Relaxed structures: Pm-3n V3Sn(110) on Pm-3m BaZrO3(110)

2 cells of V3Sn(110) on 3 of BaZrO3(110), with [1-10] along [1-11]; the film is strained by +4.3% and +4.3% in the plane and −4.4% along its normal. The learned potential PET-MAD placed the film on the substrate, for up to three pairs of terminations. DFT then relaxed up to 6 Å on each side of the interface, with the rest of the substrate held and the rest of the film rigid, and the same atoms of each slab alone.

The interface (21 Ba, 63 O, 16 Sn, 48 V and 21 Zr atoms), relaxed in r2SCAN+rVV10:
169
Lattice="4.1947 5.9322 0 -8.3894 5.9322 0 0 0 48" pbc="T T F"
O -6.289 4.788 7.316
O -2.095 4.788 7.316
O 2.1 4.788 7.316
Ba 0.002 0.053 8.31
O 0.003 2.798 8.257
Ba -4.193 5.985 8.31
Ba 0.002 5.985 8.31
O -4.192 8.73 8.257
O 0.003 8.73 8.257
Zr -2.096 3.191 8.382
Zr 2.099 3.191 8.382
Zr -2.096 9.123 8.382
O -6.291 7.266 9.704
O -2.097 7.266 9.704
O 2.098 7.266 9.704
O -2.099 4.259 10.03
O 2.096 4.259 10.03
O -2.099 10.191 10.03
O -4.194 5.914 11.312
O 0.001 5.914 11.312
Zr -6.292 5.969 11.313
Zr -2.097 5.969 11.313
Zr 2.097 5.969 11.313
O -4.194 11.846 11.312
Ba -4.194 2.973 11.36
Ba 0.001 2.973 11.36
Ba -4.194 8.905 11.36
O -2.097 1.483 12.812
O -6.292 4.449 12.812
O -2.097 4.449 12.812
O 2.097 4.449 12.812
O -6.292 7.415 12.812
O -2.097 7.415 12.812
Ba 0 0 14.295
O -4.195 2.966 14.295
Zr -2.097 2.966 14.295
O 0 2.966 14.295
Zr 2.097 2.966 14.295
Ba -4.195 5.932 14.295
Ba 0 5.932 14.295
O -4.195 8.898 14.295
Zr -2.097 8.898 14.295
O -2.097 1.483 15.778
O -6.292 4.449 15.778
O -2.097 4.449 15.778
O 2.097 4.449 15.778
O -6.292 7.415 15.778
O -2.097 7.415 15.778
O 0 0 17.261
Ba -4.195 2.966 17.261
Ba 0 2.966 17.261
Zr -6.292 5.932 17.261
O -4.195 5.932 17.261
Zr -2.097 5.932 17.261
O 0 5.932 17.261
Zr 2.097 5.932 17.261
Ba -4.195 8.898 17.261
O -2.097 1.483 18.744
O -6.292 4.449 18.744
O -2.097 4.449 18.744
O 2.097 4.449 18.744
O -6.292 7.415 18.744
O -2.097 7.415 18.744
Ba 0 0 20.227
O -4.195 2.966 20.227
Zr -2.097 2.966 20.227
O 0 2.966 20.227
Zr 2.097 2.966 20.227
Ba -4.195 5.932 20.227
Ba 0 5.932 20.227
O -4.195 8.898 20.227
Zr -2.097 8.898 20.227
O -2.097 1.483 21.71
O -6.292 4.449 21.71
O -2.097 4.449 21.71
O 2.097 4.449 21.71
O -6.292 7.415 21.71
O -2.097 7.415 21.71
Ba -4.171 2.985 23.094
O -4.192 11.82 23.112
Ba 0.007 2.963 23.248
Zr -6.317 5.949 23.194
O -4.217 5.941 23.184
Zr -2.103 5.912 23.183
Zr 2.113 5.918 23.175
O 0.005 6.011 23.162
Ba -4.222 8.884 23.241
O -2.009 4.337 24.491
O -1.961 1.432 24.699
O 2.067 4.432 24.705
O -2.18 10.363 24.736
O -2.192 7.31 24.82
O -6.385 7.357 24.799
O -0.005 8.825 25.718
Ba 0.069 6.069 25.867
Ba -4.267 5.962 25.991
Ba -4.226 11.707 25.989
Zr -2.182 2.98 26.133
O -4.233 8.709 26.21
Zr -2.004 8.891 26.181
O -0.059 3.032 26.297
Zr 2.049 2.985 26.39
O -1.937 4.852 27.088
O 1.733 4.759 27.723
O -2.771 10.101 27.77
V -0.225 4.335 28.109
V -0.243 2.127 28.164
V -4.068 8.556 28.233
V -3.014 4.633 28.573
V 2.435 6.223 29
V 0.506 8.165 29.219
V 2.312 3.513 29.306
V -1.601 9.516 29.267
V -3.795 10.989 29.268
V -5.104 6.59 29.778
V -2.438 6.603 29.884
V -1.351 3.543 30.013
Sn 0.273 5.688 30.646
Sn 0.501 1.445 30.663
Sn -3.824 8.79 30.881
Sn -3.844 4.327 31.012
V -6.461 5.116 31.424
V 3.009 5.11 31.417
V -2.27 1.894 31.48
V -1.193 7.975 31.463
V 0.361 3.55 32.49
V -1.681 5.065 32.508
V -3.816 6.587 32.481
V -5.926 8.005 32.463
V -0.158 0.592 33.247
V 0.892 6.546 33.27
V -4.393 3.501 33.437
V -3.271 9.536 33.382
Sn -1.732 2.821 34.067
Sn 2.466 4.306 34.065
Sn -5.926 5.787 34.067
Sn -1.729 7.272 34.065
V 0.913 2.114 34.811
V -0.177 5.016 34.807
V -3.281 5.08 34.811
V -4.372 7.982 34.807
V 2.463 6.529 35.734
V 0.365 8.013 35.734
V -1.732 9.495 35.734
V -3.83 10.979 35.734
V 1.908 3.524 36.674
V -1.176 3.609 36.674
V -2.287 6.49 36.674
V -5.37 6.575 36.674
Sn 0.36 1.33 37.364
Sn -3.834 4.296 37.364
Sn 0.371 5.797 37.367
Sn -3.824 8.764 37.367
V -2.309 2.006 38.214
V -6.503 4.972 38.214
V 3.039 5.126 38.214
V -1.156 8.092 38.214
V 0.366 3.563 38.97
V -1.734 5.047 38.971
V -3.828 6.529 38.97
V -5.929 8.013 38.971
V -0.194 0.556 39.903
V -4.388 3.523 39.903
V 0.926 6.582 39.904
V -3.269 9.548 39.904
Sn -1.722 2.838 40.733
Sn 2.457 4.291 40.732
Sn -5.916 5.804 40.733
Sn -1.738 7.257 40.732

The strained slab of Pm-3n V3Sn(110) alone (16 Sn and 48 V atoms), relaxed in r2SCAN+rVV10:
64
Lattice="4.1947 5.9322 0 -8.3894 5.9322 0 0 0 25.92" pbc="T T F"
V 0.031 2.83 6.644
V 0.315 4.581 6.703
V -2.958 4.558 6.92
V -4.015 8.096 6.997
V 2.452 6.515 7.795
V 0.465 8.072 7.84
V -3.928 10.823 7.832
V -1.792 9.375 7.859
V 2.273 3.446 8.254
V -2.418 6.497 8.388
V -5.186 6.683 8.372
V -1.474 3.693 8.467
Sn 0.448 1.474 9.16
Sn 0.319 5.663 9.275
Sn -3.919 4.376 9.409
Sn -3.786 8.711 9.543
V 3.048 5.104 9.904
V -2.312 1.977 9.96
V -6.514 5.094 9.962
V -1.146 7.976 9.973
V -1.726 5.058 10.977
V -5.994 8.01 10.964
V 0.348 3.546 11.053
V -3.848 6.506 11.057
V -0.159 0.63 11.814
V 0.867 6.558 11.849
V -4.401 3.545 11.921
V -3.285 9.573 11.964
Sn -1.752 2.837 12.596
Sn 2.445 4.321 12.595
Sn -5.947 5.803 12.596
Sn -1.75 7.287 12.595
V 0.892 2.13 13.34
V -0.198 5.032 13.337
V -3.302 5.096 13.34
V -4.393 7.998 13.337
V 2.442 6.544 14.263
V 0.344 8.028 14.263
V -1.753 9.51 14.263
V -3.851 10.994 14.263
V 1.887 3.54 15.203
V -1.197 3.625 15.203
V -2.308 6.506 15.203
V -5.391 6.591 15.203
Sn 0.339 1.346 15.893
Sn -3.855 4.312 15.893
Sn 0.35 5.813 15.896
Sn -3.845 8.779 15.896
V -2.33 2.022 16.743
V -6.524 4.988 16.743
V 3.018 5.141 16.743
V -1.177 8.107 16.743
V 0.345 3.578 17.499
V -1.755 5.062 17.501
V -3.849 6.544 17.499
V -5.95 8.028 17.501
V -0.215 0.572 18.432
V -4.409 3.538 18.432
V 0.905 6.598 18.434
V -3.29 9.564 18.434
Sn -1.743 2.853 19.262
Sn 2.436 4.306 19.262
Sn -5.937 5.819 19.262
Sn -1.759 7.272 19.262

The interface (21 Ba, 63 O, 16 Sn, 48 V and 21 Zr atoms), relaxed in r2SCAN+rVV10:
169
Lattice="4.1947 5.9322 0 -8.3894 5.9322 0 0 0 48" pbc="T T F"
O -6.289 4.788 6.889
O -2.095 4.788 6.889
O 2.1 4.788 6.889
O 0.003 2.798 7.831
O -4.192 8.73 7.831
O 0.003 8.73 7.831
Ba 0.002 0.053 7.884
Ba -4.193 5.985 7.884
Ba 0.002 5.985 7.884
Zr -2.096 3.191 7.956
Zr 2.099 3.191 7.956
Zr -2.096 9.123 7.956
O -6.291 7.266 9.278
O -2.097 7.266 9.278
O 2.098 7.266 9.278
O -2.099 4.259 9.604
O 2.096 4.259 9.604
O -2.099 10.191 9.604
Ba -4.194 2.973 10.933
Ba 0.001 2.973 10.933
O -4.194 5.914 10.886
O 0.001 5.914 10.886
Zr -6.292 5.969 10.887
Zr -2.097 5.969 10.887
Zr 2.097 5.969 10.887
Ba -4.194 8.905 10.933
O -4.194 11.846 10.886
O -2.097 1.483 12.386
O -6.292 4.449 12.386
O -2.097 4.449 12.386
O 2.097 4.449 12.386
O -6.292 7.415 12.386
O -2.097 7.415 12.386
Ba 0 0 13.869
O -4.195 2.966 13.869
Zr -2.097 2.966 13.869
O 0 2.966 13.869
Zr 2.097 2.966 13.869
Ba -4.195 5.932 13.869
Ba 0 5.932 13.869
O -4.195 8.898 13.869
Zr -2.097 8.898 13.869
O -2.097 1.483 15.352
O -6.292 4.449 15.352
O -2.097 4.449 15.352
O 2.097 4.449 15.352
O -6.292 7.415 15.352
O -2.097 7.415 15.352
O 0 0 16.835
Ba -4.195 2.966 16.835
Ba 0 2.966 16.835
Zr -6.292 5.932 16.835
O -4.195 5.932 16.835
Zr -2.097 5.932 16.835
O 0 5.932 16.835
Zr 2.097 5.932 16.835
Ba -4.195 8.898 16.835
O -2.097 1.483 18.318
O -6.292 4.449 18.318
O -2.097 4.449 18.318
O 2.097 4.449 18.318
O -6.292 7.415 18.318
O -2.097 7.415 18.318
Ba 0 0 19.801
O -4.195 2.966 19.801
Zr -2.097 2.966 19.801
O 0 2.966 19.801
Zr 2.097 2.966 19.801
Ba -4.195 5.932 19.801
Ba 0 5.932 19.801
O -4.195 8.898 19.801
Zr -2.097 8.898 19.801
O -2.097 1.483 21.284
O -6.292 4.449 21.284
O -2.097 4.449 21.284
O 2.097 4.449 21.284
O -6.292 7.415 21.284
O -2.097 7.415 21.284
Ba 0.02 2.973 22.724
O -0.008 5.948 22.696
O -4.187 5.983 22.673
Ba -0.014 8.846 22.748
Ba -4.154 8.885 22.719
O -0.002 0.005 22.806
Zr -6.294 5.885 22.769
Zr -2.072 5.934 22.759
Zr 2.09 5.935 22.789
O -2.183 4.294 24.08
O -1.945 10.204 24.102
O 1.97 4.482 24.27
O -6.247 7.313 24.369
O -2.092 7.294 24.416
O 2.018 7.346 24.362
O -4.208 9.262 25.34
Ba -4.208 5.648 25.39
O 0.026 2.927 25.513
Zr -1.978 3.018 25.659
Zr -6.201 8.925 25.662
Ba -8.356 5.956 25.809
Zr -2.251 8.863 25.847
Ba 0.096 5.873 25.956
O 0 8.757 25.996
O -6.316 4.79 26.776
O -2.156 4.765 26.811
O 1.892 4.241 27.366
Sn -4.388 7.465 28
V -0.051 8.792 27.97
Sn -1.54 1.777 28.427
V -5.645 4.635 28.448
V -2.619 5.199 28.518
V 1.581 2.76 28.609
V 2.076 4.956 29.257
V -2.003 7.983 29.386
V 0.018 6.61 29.637
V -4.183 9.553 29.754
V -3.549 3.596 30.19
V -0.463 3.695 30.273
V -7.754 6.53 30.276
V -4.768 6.531 30.444
Sn -2.146 5.808 31.15
Sn -1.955 10.213 31.146
Sn 2.203 7.284 31.214
Sn -6.328 8.788 31.203
V 0.5 5.122 31.841
V -0.442 7.941 31.833
V -3.661 8.093 31.845
V -4.572 11.009 31.812
V 0.034 2.083 32.826
V -2.052 3.599 32.82
V -6.26 6.526 32.805
V -4.145 5.051 32.854
V 1.596 6.504 33.719
V -1.507 6.563 33.717
V -5.702 9.529 33.717
V -2.599 9.47 33.719
Sn 0.044 4.309 34.461
Sn -4.151 7.275 34.461
Sn 0.041 8.756 34.463
Sn -4.153 11.722 34.463
V -1.509 2.117 35.207
V -2.599 5.019 35.203
V -5.703 5.083 35.207
V -6.794 7.985 35.203
V 2.137 5.03 36.034
V 0.021 6.523 36.033
V -2.058 7.996 36.034
V -4.174 9.489 36.033
V -0.51 3.533 37.102
V -3.591 3.626 37.085
V -4.705 6.499 37.102
V -7.786 6.592 37.085
Sn -2.036 5.823 37.733
Sn 2.097 7.22 37.68
Sn -6.231 8.789 37.733
Sn -2.097 10.186 37.68
V -0.532 7.955 38.635
V -4.726 10.921 38.635
V 0.628 5.145 38.797
V -3.567 8.111 38.797
V -0.004 2.052 39.277
V -2.068 3.516 39.28
V -4.199 5.018 39.277
V -6.263 6.482 39.28
V 1.615 6.543 40.214
V -1.416 6.73 40.175
V -2.58 9.509 40.214
V -5.611 9.696 40.175
Sn -4.103 2.903 41.167
Sn -8.298 5.869 41.167

The strained slab of Pm-3n V3Sn(110) alone (16 Sn and 48 V atoms), relaxed in r2SCAN+rVV10:
64
Lattice="4.1947 5.9322 0 -8.3894 5.9322 0 0 0 26.88" pbc="T T F"
Sn 0.044 4.221 6.739
Sn -4.164 7.202 6.739
V -0.529 1.521 7.563
V -6.505 5.746 7.571
V -6.628 8.152 7.585
V -2.694 4.823 7.792
V 2.161 4.918 8.571
V 0.005 6.269 8.599
V -2.225 7.847 8.604
V -4.214 9.432 8.567
V -3.482 3.705 9.078
V -0.446 3.481 9.33
V -4.701 6.482 9.329
V -7.776 6.519 9.373
Sn 2.179 7.267 10.02
Sn -2.007 10.224 10.027
Sn -2.056 5.714 10.249
Sn -6.269 8.652 10.196
V -0.463 7.968 10.697
V 0.641 5.027 10.784
V -3.603 8.027 10.786
V -4.724 10.841 10.87
V 0.027 2.042 11.823
V -2.009 3.473 11.804
V -4.186 5.013 11.804
V -6.215 6.455 11.826
V -1.474 6.537 12.679
V 1.629 6.478 12.681
V -2.565 9.444 12.681
V -5.668 9.504 12.679
Sn 0.078 4.283 13.423
Sn -4.117 7.249 13.423
Sn 0.075 8.731 13.425
Sn -4.12 11.697 13.425
V -1.475 2.091 14.169
V -2.565 4.993 14.165
V -5.67 5.057 14.169
V -6.76 7.959 14.165
V 2.17 5.005 14.996
V 0.054 6.497 14.995
V -2.024 7.971 14.996
V -4.141 9.463 14.995
V -3.557 3.6 16.047
V -7.752 6.566 16.047
V -0.477 3.507 16.064
V -4.671 6.473 16.064
Sn 2.131 7.194 16.642
Sn -2.064 10.161 16.642
Sn -2.003 5.797 16.695
Sn -6.198 8.763 16.695
V -0.498 7.929 17.598
V -4.693 10.895 17.598
V 0.662 5.119 17.76
V -3.533 8.085 17.76
V 0.03 2.026 18.239
V -2.035 3.49 18.242
V -4.165 4.992 18.239
V -6.23 6.456 18.242
V -1.382 6.705 19.137
V -5.577 9.671 19.137
V 1.649 6.517 19.176
V -2.546 9.483 19.176
Sn -4.07 2.878 20.13
Sn -8.264 5.844 20.13

The interface (21 Ba, 63 O, 16 Sn, 48 V and 21 Zr atoms), relaxed in r2SCAN+rVV10:
169
Lattice="4.1947 5.9322 0 -8.3894 5.9322 0 0 0 48" pbc="T T F"
O -6.289 4.788 7.048
O -2.095 4.788 7.048
O 2.1 4.788 7.048
Ba 0.002 0.053 8.043
O 0.003 2.798 7.99
Ba -4.193 5.985 8.043
Ba 0.002 5.985 8.043
O -4.192 8.73 7.99
O 0.003 8.73 7.99
Zr -2.096 3.191 8.115
Zr 2.099 3.191 8.115
Zr -2.096 9.123 8.115
O -6.291 7.266 9.437
O -2.097 7.266 9.437
O 2.098 7.266 9.437
O -2.099 4.259 9.762
O 2.096 4.259 9.762
O -2.099 10.191 9.762
O -4.194 5.914 11.045
O 0.001 5.914 11.045
Zr -6.292 5.969 11.046
Zr -2.097 5.969 11.046
Zr 2.097 5.969 11.046
O -4.194 11.846 11.045
Ba -4.194 2.973 11.092
Ba 0.001 2.973 11.092
Ba -4.194 8.905 11.092
O -2.097 1.483 12.544
O -6.292 4.449 12.544
O -2.097 4.449 12.544
O 2.097 4.449 12.544
O -6.292 7.415 12.544
O -2.097 7.415 12.544
Ba 0 0 14.027
O -4.195 2.966 14.027
Zr -2.097 2.966 14.027
O 0 2.966 14.027
Zr 2.097 2.966 14.027
Ba -4.195 5.932 14.027
Ba 0 5.932 14.027
O -4.195 8.898 14.027
Zr -2.097 8.898 14.027
O -2.097 1.483 15.511
O -6.292 4.449 15.511
O -2.097 4.449 15.511
O 2.097 4.449 15.511
O -6.292 7.415 15.511
O -2.097 7.415 15.511
O 0 0 16.994
Ba -4.195 2.966 16.994
Ba 0 2.966 16.994
Zr -6.292 5.932 16.994
O -4.195 5.932 16.994
Zr -2.097 5.932 16.994
O 0 5.932 16.994
Zr 2.097 5.932 16.994
Ba -4.195 8.898 16.994
O -2.097 1.483 18.477
O -6.292 4.449 18.477
O -2.097 4.449 18.477
O 2.097 4.449 18.477
O -6.292 7.415 18.477
O -2.097 7.415 18.477
Ba 0 0 19.96
O -4.195 2.966 19.96
Zr -2.097 2.966 19.96
O 0 2.966 19.96
Zr 2.097 2.966 19.96
Ba -4.195 5.932 19.96
Ba 0 5.932 19.96
O -4.195 8.898 19.96
Zr -2.097 8.898 19.96
O -2.097 1.483 21.443
O -6.292 4.449 21.443
O -2.097 4.449 21.443
O 2.097 4.449 21.443
O -6.292 7.415 21.443
O -2.097 7.415 21.443
O -0.011 0.013 22.898
Ba 0.006 2.97 22.937
Zr -6.311 5.944 22.902
O -4.194 5.91 22.873
Zr -2.088 5.943 22.913
O 0.001 5.943 22.912
Zr 2.095 5.935 22.944
Ba -4.208 8.904 22.905
Ba -0.016 8.9 22.894
O 2.108 4.273 24.214
O -2.061 4.389 24.408
O -2.099 10.328 24.356
O -6.316 7.319 24.462
O -2.136 7.269 24.511
O 2.081 7.255 24.624
O -0.021 8.829 25.561
O -0.001 2.964 25.73
Ba -4.226 5.888 25.676
O -4.2 8.775 25.671
Zr 2.115 3.059 25.824
Zr -2.133 8.928 25.85
Zr -2.195 3.034 25.886
Ba -8.298 5.995 25.899
Ba -0.025 5.871 25.95
O 2.191 4.764 26.878
O -2.755 4.532 27.311
O -2.353 10.361 27.271
Sn -5.281 6.889 28.602
Sn -1.118 7.816 28.611
Sn -0.798 3.157 28.798
Sn 2.927 4.85 28.859
V -3.253 4.555 29.093
V -2.733 10.31 29.084
V 0.575 0.936 29.625
V 1.457 7.253 29.576
V -1.19 5.633 30.412
V -3.173 7.201 30.419
V 0.917 4.248 30.563
V -5.369 8.697 30.6
V -5.95 5.803 31.031
V -0.508 8.654 31.079
V -1.847 2.723 31.223
V 3.514 5.815 31.304
Sn -3.139 9.51 31.921
Sn -3.363 4.97 31.962
Sn 0.863 1.999 32.088
Sn 0.899 6.485 32.083
V 2.524 4.188 32.722
V -0.669 4.281 32.72
V -1.736 7.192 32.67
V -4.787 7.274 32.689
V -3.281 2.794 33.671
V -5.366 4.25 33.724
V -7.46 5.695 33.704
V -1.178 1.274 33.751
V 1.466 2.795 34.581
V 0.375 5.701 34.582
V -2.728 5.761 34.581
V -3.82 8.668 34.582
Sn -1.177 3.506 35.325
Sn 3.015 4.988 35.326
Sn -5.372 6.472 35.325
Sn -1.18 7.954 35.326
V 0.375 1.25 36.067
V -3.82 4.216 36.067
V 1.465 7.247 36.07
V -2.73 10.213 36.07
V 0.917 4.247 36.867
V -1.182 5.728 36.867
V -3.277 7.213 36.867
V -5.377 8.694 36.867
V -1.739 2.719 37.994
V -5.934 5.685 37.994
V 3.573 5.78 37.993
V -0.621 8.746 37.993
Sn 0.962 2.09 38.553
Sn -3.233 5.056 38.553
Sn 0.87 6.404 38.551
Sn -3.325 9.37 38.551
V 2.45 4.19 39.655
V -0.612 4.312 39.656
V -1.745 7.156 39.655
V -4.807 7.279 39.656
V -1.178 1.271 40.095
V -3.278 2.762 40.093
V -5.373 4.237 40.095
V -7.472 5.728 40.093
V 1.563 2.939 40.993
V 0.272 5.569 40.997
V -2.632 5.905 40.993
V -3.923 8.535 40.997

The strained slab of Pm-3n V3Sn(110) alone (16 Sn and 48 V atoms), relaxed in r2SCAN+rVV10:
64
Lattice="4.1947 5.9322 0 -8.3894 5.9322 0 0 0 25.6" pbc="T T F"
Sn -1.19 3.482 6.665
Sn 3.011 4.967 6.665
Sn -5.385 6.449 6.665
Sn -1.184 7.933 6.665
V 0.342 1.2 7.438
V -3.853 4.166 7.438
V 1.48 7.25 7.438
V -2.715 10.217 7.438
V 0.911 4.225 8.368
V -1.187 5.708 8.368
V -3.284 7.191 8.368
V -5.382 8.674 8.368
V -1.773 2.652 9.183
V -5.968 5.619 9.183
V 3.594 5.797 9.182
V -0.601 8.763 9.182
Sn 0.903 1.99 9.988
Sn -3.291 4.956 9.988
Sn 0.916 6.46 9.988
Sn -3.278 9.426 9.987
V 2.46 4.193 10.667
V -0.64 4.258 10.666
V -4.834 7.224 10.666
V -1.735 7.159 10.667
V -1.188 1.257 11.672
V -3.285 2.741 11.674
V -5.382 4.223 11.672
V -7.48 5.707 11.674
V 1.458 2.771 12.548
V -2.737 5.737 12.548
V 0.366 5.678 12.55
V -3.829 8.644 12.55
Sn -1.186 3.483 13.292
Sn 3.006 4.964 13.294
Sn -5.38 6.449 13.292
Sn -1.189 7.93 13.294
V 0.366 1.227 14.034
V -3.829 4.193 14.034
V 1.456 7.223 14.038
V -2.739 10.189 14.038
V 0.909 4.224 14.834
V -1.19 5.705 14.835
V -3.286 7.19 14.834
V -5.385 8.671 14.835
V -1.748 2.696 15.961
V -5.942 5.662 15.961
V 3.565 5.756 15.96
V -0.63 8.722 15.96
Sn 0.954 2.066 16.52
Sn -3.241 5.032 16.52
Sn 0.861 6.381 16.518
Sn -3.333 9.347 16.518
V 2.441 4.167 17.623
V -0.621 4.289 17.624
V -1.754 7.133 17.623
V -4.815 7.255 17.624
V -1.187 1.248 18.063
V -3.286 2.738 18.06
V -5.381 4.214 18.063
V -7.481 5.705 18.06
V 1.554 2.916 18.96
V 0.263 5.546 18.964
V -2.64 5.882 18.96
V -3.931 8.512 18.964
